Relaxed surfaces of Ga4Sb3Bi (P-43m)

Miller indices refer to the conventional cell with roughly a = 6.2 Å. A slab's termination, or an adsorbate's site, needn't be the most stable one. Unless it was free, the lattice is the bulk crystal's, which may come from another functional.

A (110) slab (3 Bi, 12 Ga and 9 Sb atoms), relaxed in r2SCAN with the first 8 atoms held:
24
Lattice="6.1877 0 0 0 8.7508 0 0 0 25.4302" pbc="T T F"
Sb 3.094 2.188 11.637
Ga 1.569 4.375 11.605
Sb 3.094 6.563 11.637
Ga 1.569 0 11.669
Sb 0 0 13.825
Ga 4.618 2.156 13.825
Bi 0 4.375 13.825
Ga 4.618 6.595 13.825
Sb 3.29 2.221 7.033
Sb 3.29 6.53 7.033
Ga 2.043 0 7.743
Ga 1.955 4.375 7.775
Ga 4.56 2.228 9.392
Ga 4.56 6.523 9.392
Bi 6.147 0 9.455
Sb 6.141 4.375 9.478
Sb 3.043 2.173 15.979
Sb 3.043 6.577 15.979
Ga 1.477 0 16.072
Ga 1.528 4.375 16.112
Ga 5.057 2.193 17.667
Ga 5.057 6.558 17.667
Sb 0.147 4.375 18.41
Bi 0.206 0 18.532

A (100) slab (6 Bi, 24 Ga and 18 Sb atoms), relaxed in r2SCAN:
48
Lattice="6.1877 0 0 0 12.3755 0 0 0 33.0232" pbc="T T F"
Bi 5.521 12.052 7.092
Sb 3.408 9.914 7.203
Ga 1.412 11.008 8.721
Ga 4.597 1.409 9.022
Ga 2.612 3.484 9.068
Ga 4.284 8.309 9.074
Sb 3.081 6.143 10.101
Sb 0.079 3.115 10.231
Sb 0.135 9.313 10.369
Sb 2.902 0.02 10.486
Ga 4.679 4.713 11.737
Ga 1.639 7.661 11.823
Ga 4.601 10.797 11.835
Ga 1.468 1.647 11.982
Sb 3.13 3.179 13.384
Bi 0.03 6.179 13.421
Sb 3.11 9.243 13.409
Bi 6.112 0.008 13.466
Ga 4.569 1.615 14.995
Ga 1.604 4.636 15.008
Ga 4.65 7.756 14.986
Ga 1.556 10.794 14.958
Sb 3.057 0.018 16.492
Sb -0.001 3.102 16.505
Sb 3.131 6.206 16.531
Sb 0.001 9.29 16.519
Ga 1.538 1.568 18.037
Ga 1.619 7.803 18.028
Ga 4.584 10.824 18.016
Ga 4.631 4.607 18.065
Sb 3.077 3.055 19.614
Bi 0.076 6.195 19.557
Sb 3.057 9.367 19.639
Bi 6.158 12.367 19.602
Ga 4.72 7.835 21.041
Ga 4.549 1.473 21.2
Ga 1.587 4.609 21.188
Ga 1.509 10.901 21.286
Sb 3.286 6.208 22.537
Sb 6.052 3.125 22.655
Sb 6.109 9.303 22.792
Sb 3.106 12.33 22.922
Ga 1.904 2.121 23.949
Ga 1.591 7.597 24.001
Ga 3.576 9.672 23.955
Ga 4.776 4.82 24.302
Sb 2.779 3.726 25.82
Bi 0.667 5.865 25.931

A (311) slab (6 Bi, 24 Ga and 18 Sb atoms), relaxed in r2SCAN with the first 16 atoms held:
48
Lattice="8.7508 0 0 4.3754 14.5115 0 0 0 24.2886" pbc="T T F"
Bi 4.375 6.596 10.961
Sb 8.751 6.596 10.961
Sb 6.563 13.852 10.961
Sb 10.938 13.852 10.961
Ga 2.219 1.969 11.407
Ga 6.531 1.969 11.407
Ga 4.375 9.273 11.435
Ga 8.751 9.215 11.462
Sb 4.375 2.638 12.827
Bi 8.751 2.638 12.827
Sb 6.563 9.894 12.827
Sb 10.938 9.894 12.827
Ga 4.375 5.258 13.327
Ga 8.751 5.315 13.3
Ga 6.531 12.523 13.273
Ga 10.97 12.523 13.273
Bi 5.106 14.393 6.964
Sb 2.91 7.146 7.057
Sb 5.845 7.122 7.072
Sb 8.121 14.443 7.077
Ga 8.861 2.213 8.144
Ga 4.254 2.242 8.153
Ga 6.409 9.412 8.169
Ga 11.108 9.437 8.157
Sb 6.561 3.261 9.018
Bi 8.756 10.539 9.003
Sb 2.176 3.483 9.157
Sb 4.386 10.752 9.165
Ga 6.555 6.01 9.452
Ga 2.186 6.156 9.472
Ga 4.412 13.435 9.498
Ga 8.712 13.372 9.485
Sb 6.556 6.039 14.647
Sb 2.201 5.971 14.652
Sb 4.379 13.178 14.656
Bi 8.733 13.302 14.688
Ga 10.932 8.587 15.249
Ga 6.604 8.717 15.243
Ga 8.72 1.269 15.32
Ga 4.386 1.538 15.273
Ga 7.476 4.147 16.245
Ga 9.978 4.11 16.272
Ga 3.438 11.318 16.322
Ga 9.677 11.333 16.3
Sb 2.192 1.768 16.775
Sb 6.539 1.805 16.81
Sb 8.758 8.968 16.775
Bi 4.418 8.91 16.882

A (210) slab (8 Bi, 32 Ga and 24 Sb atoms), relaxed in r2SCAN with the first 24 atoms held:
64
Lattice="12.3755 0 0 0 13.8362 0 0 0 25.5289" pbc="T T F"
Ga 1.569 2.065 10.719
Ga 7.757 2.065 10.719
Sb 3.094 4.151 11.381
Sb 9.282 4.151 11.381
Bi 0 11.069 11.381
Bi 6.188 11.069 11.381
Ga 1.569 6.236 12.043
Ga 7.757 6.236 12.043
Ga 4.618 13.175 12.083
Ga 10.806 13.175 12.083
Sb 0 1.384 12.764
Sb 6.188 1.384 12.764
Sb 3.094 8.302 12.764
Sb 9.282 8.302 12.764
Ga 4.618 3.429 13.446
Ga 10.806 3.429 13.446
Ga 1.569 10.367 13.486
Ga 7.757 10.367 13.486
Bi 0 5.534 14.148
Bi 6.188 5.534 14.148
Sb 3.094 12.453 14.148
Sb 9.282 12.453 14.148
Ga 1.569 0.702 14.81
Ga 7.757 0.702 14.81
Sb 5.698 11.84 7.403
Sb 11.886 11.84 7.403
Bi 0.245 2.685 8.327
Bi 6.432 2.685 8.327
Sb 3.553 9.996 8.386
Sb 9.741 9.996 8.386
Ga 5.047 0.322 8.504
Ga 11.235 0.322 8.504
Ga 3.03 7.146 8.71
Ga 9.218 7.146 8.71
Ga 1.554 11.632 9.203
Ga 7.742 11.632 9.203
Ga 5.062 4.651 9.652
Ga 11.249 4.651 9.652
Sb 0.18 6.98 9.854
Sb 6.368 6.98 9.854
Sb 2.967 13.785 10.038
Sb 9.154 13.785 10.038
Ga 4.648 8.939 10.662
Ga 10.836 8.939 10.662
Ga 4.531 7.596 14.903
Ga 10.719 7.596 14.903
Sb 6.024 9.7 15.469
Sb 12.212 9.7 15.469
Sb 3.307 2.657 15.645
Sb 9.495 2.657 15.645
Ga 2.01 4.981 15.908
Ga 8.198 4.981 15.908
Ga 4.611 11.852 16.261
Ga 10.798 11.852 16.261
Ga 0.005 2.606 16.655
Ga 6.193 2.606 16.655
Ga 1.893 9.272 17.009
Ga 8.08 9.272 17.009
Sb 3.246 6.978 17.173
Sb 9.433 6.978 17.173
Bi 0.451 13.513 17.224
Bi 6.639 13.513 17.224
Sb 2.639 11.552 18.1
Sb 8.826 11.552 18.1
